Relaxed structures: I41md TaP(001) on P42/mnm SnO2(110)

2 cells of TaP(001) on 1 of SnO2(110), with [010] along [001]; the film is strained by +1.3% and −3.4% in the plane and +1.2% along its normal. The learned potential PET-MAD placed the film on the substrate, for up to three pairs of terminations. DFT then relaxed up to 6 Å on each side of the interface, with the rest of the substrate held and the rest of the film rigid, and the same atoms of each slab alone.

The interface (24 O, 10 P, 12 Sn and 10 Ta atoms), relaxed in r2SCAN+rVV10:
56
Lattice="3.2048 0 0 0 6.7203 0 0 0 48" pbc="T T F"
O 3.204 0 7.391
O 1.602 2.111 8.564
O 1.602 4.6 8.562
Sn 1.602 6.716 8.556
Sn 3.204 3.356 8.827
O 0.001 6.716 10.004
O 3.204 3.359 10.82
O 1.603 1.313 12.097
Sn 1.602 3.358 12.14
O 1.602 5.403 12.098
Sn 0 6.718 12.05
O 0 3.36 13.396
O 0 0 14.144
Sn 1.602 0 15.45
O 1.602 2.054 15.45
Sn 0 3.36 15.45
O 1.602 4.666 15.45
O 0 0 16.756
O 0 3.36 17.505
Sn 0 0 18.811
O 1.602 1.306 18.811
Sn 1.602 3.36 18.811
O 1.602 5.414 18.811
O 0 3.36 20.117
O 0 0 20.865
Sn 0 3.382 22.14
O 1.602 4.652 22.103
O 1.602 2.058 22.224
Sn 1.602 6.706 22.172
O 0 6.512 23.497
O 0 3.701 24.242
O 1.602 1.388 24.902
Sn 1.603 3.286 25.435
Sn 0 0.215 25.53
O 1.603 4.879 26.662
O 0.001 2.826 26.8
Ta 0.001 4.59 28.15
Ta 0.001 1.223 28.269
P 1.603 2.899 29.24
P 1.603 6.27 29.174
Ta 0.001 2.916 31.141
Ta 0.001 6.26 31.124
P 1.603 1.22 32.087
P 1.603 4.596 32.097
Ta 1.603 2.911 33.975
Ta 1.603 6.271 33.975
P 0.001 1.23 34.946
P 0.001 4.591 34.946
Ta 1.604 1.22 36.85
Ta 1.604 4.58 36.85
P 0.003 2.9 37.822
P 0.003 6.26 37.822
Ta 0.005 1.217 39.748
Ta 0.005 4.577 39.748
P 1.605 2.897 40.699
P 1.605 6.258 40.699

The strained slab of I41md TaP(001) alone (10 P and 10 Ta atoms), relaxed in r2SCAN+rVV10:
20
Lattice="3.2048 0 0 0 6.7203 0 0 0 25.6" pbc="T T F"
Ta 0.007 1.263 6.561
Ta 0.007 4.624 6.561
P 1.609 2.944 7.402
P 1.609 6.304 7.402
Ta 0.007 2.943 9.34
Ta 0.007 6.303 9.34
P 1.609 1.263 10.31
P 1.609 4.623 10.31
Ta 1.609 2.943 12.188
Ta 1.609 6.303 12.188
P 0.007 1.263 13.159
P 0.007 4.623 13.159
Ta 1.61 1.253 15.063
Ta 1.61 4.613 15.063
P 0.009 2.932 16.035
P 0.009 6.293 16.035
Ta 0.01 1.25 17.961
Ta 0.01 4.61 17.961
P 1.61 2.93 18.912
P 1.61 6.29 18.912
